Relaxed structures from a DFT study of the aqueous cleavage of the Si-O bond of Si((CH2)3NH2)(OH)2-OSiH3 (a cluster model of a low-k film or a silane's monolayer) by F⁻; 3 further explicit waters

They can include metastable forms and fragments. Learned potentials proposed many of the starting structures.

The reactants' complex (3 C, 1 F, 19 H, 1 N, 6 O and 2 Si atoms, charge -1, singlet), relaxed in B3LYP-D4 in a continuum of water:
32
pbc="F F F"
N 0.915 1.868 0.227
C 1.376 1.376 1.556
C 1.729 -0.111 1.548
C 0.533 -1.082 1.5
Si -0.44 -1.221 -0.096
O 0.485 -1.951 -1.255
O -1.036 0.194 -0.563
O -1.639 -2.335 0.204
Si -3.183 -2.5 0.721
F 1.752 -0.485 -2.949
O -2.838 1.317 1.017
O 2.956 1.372 -1.672
O -0.545 0.874 -3.128
H 1.672 1.77 -0.489
H 0.65 2.857 0.272
H 0.575 1.582 2.281
H 2.253 1.976 1.837
H 2.303 -0.289 2.472
H 2.43 -0.31 0.718
H -0.175 -0.825 2.309
H 0.896 -2.098 1.735
H 0.989 -1.374 -1.902
H 0.075 1.305 -0.119
H -3.314 -2.085 2.142
H -3.565 -3.928 0.6
H -4.113 -1.681 -0.098
H -2.175 0.879 0.403
H -3.703 1.112 0.634
H 3.122 2.087 -2.304
H 2.512 0.644 -2.206
H -0.819 0.651 -2.198
H 0.323 0.411 -3.196

The products' complex (3 C, 1 F, 19 H, 1 N, 6 O and 2 Si atoms, charge -1, singlet), relaxed in B3LYP-D4 in a continuum of water:
32
pbc="F F F"
N 0.87 -0.471 -1.188
C 0.761 -1.947 -1.032
C -0.298 -2.36 -0.012
C -1.763 -2.189 -0.465
Si -2.437 -0.45 -0.557
O -2.604 0.166 0.967
O -1.659 0.497 -1.568
O 1.589 0.732 1.108
Si 2.557 0.028 2.182
F -4.003 -0.649 -1.023
O 1.906 2.807 -0.585
O -0.699 1.942 1.639
O -0.903 2.91 -0.98
H -0.058 -0.042 -1.462
H 1.175 -0.011 -0.274
H 0.536 -2.377 -2.02
H 1.75 -2.312 -0.72
H -0.111 -3.424 0.206
H -0.116 -1.824 0.936
H -2.415 -2.742 0.235
H -1.899 -2.675 -1.449
H -1.905 0.812 1.263
H 0.176 1.468 1.503
H 2.978 -1.347 1.762
H 1.918 -0.129 3.527
H 3.825 0.79 2.418
H 0.962 2.94 -0.81
H 1.88 2.061 0.072
H 1.561 -0.229 -1.905
H -0.8 2.472 0.819
H -1.255 1.994 -1.245
H -1.52 3.56 -1.346

An intermediate (3 C, 1 F, 19 H, 1 N, 6 O and 2 Si atoms, charge -1, singlet), relaxed in B3LYP-D4 in a continuum of water:
32
pbc="F F F"
N -2.046 1.858 -0.284
C -0.772 2.115 0.411
C 0.422 2.115 -0.544
C 0.719 0.782 -1.251
Si 1.239 -0.713 -0.221
O 2.54 -1.657 -0.746
O 0.569 -1.048 1.303
O 0.105 -1.829 -0.977
Si 0.109 -3.456 -1.114
F 2.479 0.324 0.657
O -2.459 -0.752 -1.041
O 2.06 1.934 2.77
O -2.12 -1.608 1.633
H -2.178 2.547 -1.029
H -2.827 1.996 0.362
H -0.794 3.086 0.942
H -0.644 1.337 1.181
H 1.304 2.44 0.028
H 0.248 2.902 -1.302
H 1.566 0.946 -1.943
H -0.128 0.503 -1.893
H 3.392 -1.322 -0.433
H 0.986 -0.562 2.027
H 0.923 -3.919 -2.27
H 0.622 -4.134 0.107
H -1.289 -3.908 -1.34
H -2.292 0.216 -0.82
H -1.557 -1.135 -1.122
H 1.194 2.343 2.623
H 2.206 1.379 1.97
H -1.151 -1.435 1.58
H -2.425 -1.347 0.736

A reactant or product on its own (3 C, 13 H, 1 N, 3 O and 2 Si atoms, singlet), relaxed in B3LYP-D4 in a continuum of water:
22
pbc="F F F"
N -1.645 1.222 -0.541
C -1.725 1.026 0.921
C -0.429 0.479 1.525
C -0.115 -1.003 1.228
Si 0.409 -1.446 -0.498
O 0.758 -3.052 -0.661
O -0.729 -1.025 -1.596
O 1.846 -0.723 -0.836
Si 2.618 0.637 -1.335
H -0.97 1.961 -0.756
H -2.544 1.548 -0.9
H -2.55 0.322 1.12
H -1.98 1.973 1.43
H 0.413 1.124 1.21
H -0.506 0.608 2.617
H -0.988 -1.626 1.496
H 0.703 -1.336 1.892
H 0.031 -3.684 -0.559
H -1.173 -0.143 -1.3
H 3.622 0.272 -2.364
H 3.306 1.265 -0.182
H 1.648 1.602 -1.91

A reactant or product on its own (3 C, 1 F, 10 H, 1 N, 2 O and 1 Si atoms, singlet), relaxed in B3LYP-D4 in a continuum of water:
18
pbc="F F F"
N 0.502 -1.611 -0.993
C 1.533 -0.761 -0.328
C 1.162 0.721 -0.312
C 0.101 1.131 0.731
Si -1.646 0.547 0.451
O -1.802 -0.978 0.054
O -2.512 1.032 1.784
F -2.229 1.495 -0.77
H 0.445 -1.398 -1.996
H 0.736 -2.606 -0.912
H 1.653 -1.145 0.696
H 2.48 -0.915 -0.864
H 2.096 1.267 -0.104
H 0.857 1.028 -1.329
H 0.421 0.777 1.728
H 0.075 2.233 0.801
H -0.494 -1.44 -0.562
H -3.379 0.623 1.925
